Relaxed point defects in Ta4N5 (I4/m)

Each is one defect in a periodic cell, named by the atoms that it adds and removes. Nearby atoms may have rearranged, and its site needn't be the most stable one. Unless it was free, the lattice is the bulk crystal's, which may come from another functional.

One interstitial Al atom (AlN40Ta32), relaxed in r2SCAN with the lattice free:
73
Lattice="-6.8525 6.8525 0 6.8525 6.8525 0 0 -6.8525 -8.5919" pbc="T T T"
N 3.429 3.422 -6.575
Ta 1.492 -2.689 -6.465
N -0.615 -2.104 -6.473
N 4.756 0.613 -6.473
Ta -4.166 1.485 -6.465
N 0.62 2.095 -6.473
Ta -1.487 2.68 -6.465
N -3.424 3.422 -6.474
Ta -2.682 5.358 -6.465
N 2.102 6.23 -6.473
Ta -2.67 -1.443 -6.375
N 2.141 -0.634 -6.428
N -2.136 0.625 -6.428
Ta 2.675 1.434 -6.375
N -6.22 2.134 -6.428
Ta 5.417 2.668 -6.375
Ta 1.441 4.175 -6.375
N -0.627 4.71 -6.428
Ta -0.717 -1.944 -4.354
Ta 0.722 1.936 -4.354
Ta 1.942 6.128 -4.354
Ta -1.938 7.568 -4.354
N 0.002 -0.004 -4.301
N -4.05 1.329 -4.336
N 2.803 1.329 -4.266
N -1.331 2.796 -4.336
N 5.522 2.796 -4.266
N -5.517 4.048 -4.336
N 1.336 4.048 -4.266
N -2.798 5.515 -4.336
N 4.055 5.515 -4.266
N 0.002 6.848 -4.301
Ta 1.942 -0.724 -4.247
Ta -1.938 0.715 -4.247
Ta -0.717 4.908 -4.247
Ta 0.722 8.788 -4.247
N 0.632 2.134 -2.174
Ta -1.436 2.668 -2.227
Ta -5.412 4.175 -2.227
N 6.225 4.71 -2.174
Ta -2.67 5.41 -2.227
N 2.141 6.218 -2.174
N -2.136 7.478 -2.174
Ta 2.675 8.286 -2.227
N -2.097 0.613 -2.129
Ta 2.687 1.485 -2.137
N 3.429 3.422 -2.127
Ta 1.492 4.164 -2.137
N -0.615 4.749 -2.129
Ta 4.171 5.358 -2.137
N -4.751 6.23 -2.129
N 0.62 8.947 -2.129
Ta -1.487 9.532 -2.137
N -3.424 3.422 -2.027
Ta 0.725 1.979 -0.005
N -1.469 2.827 -0.005
Al -3.424 3.422 -0.005
N 1.317 4.074 -0.005
Ta -0.683 4.946 -0.005
N -2.829 5.377 -0.005
N 4.081 5.533 -0.005
Ta 1.986 6.125 -0.005
Ta -4.948 6.163 -0.005
N -6.85 6.848 -0.005
N 0.002 6.848 -0.005
Ta 4.953 7.533 -0.005
Ta -1.981 7.571 -0.005
N -4.076 8.163 -0.005
N 2.834 8.319 -0.005
Ta 0.687 8.75 -0.005
N -1.312 9.622 -0.005
N 1.473 10.869 -0.005
Ta -0.721 11.717 -0.005
